Relaxed point defects in ThPrSmAl4 (Pmmn)

Each is one defect in a periodic cell, named by the atoms that it adds and removes. Nearby atoms may have rearranged, and its site needn't be the most stable one. Unless it was free, the lattice is the bulk crystal's, which may come from another functional.

One interstitial H atom (Al8HPr2Sm2Th2, net moment 1 μB), relaxed in r2SCAN with the lattice free:
15
Lattice="0 -4.3179 0 -4.3207 0 0 0 0 -19.4087" pbc="T T T"
Pr -1.083 -1.15 -18.298
Al -3.243 -3.309 -17.192
Al -3.243 -1.15 -15.835
Th -1.083 -3.309 -14.551
Al -3.243 -1.15 -13.302
Al -3.243 -3.309 -11.873
Sm -1.083 -1.15 -10.993
Sm -3.243 -3.309 -8.564
Al -1.083 -1.15 -7.68
Al -1.083 -3.309 -6.254
Th -3.243 -1.15 -5.016
Al -1.083 -3.309 -3.73
Al -1.083 -1.15 -2.355
Pr -3.243 -3.309 -1.253
H -1.083 -3.309 -0.04
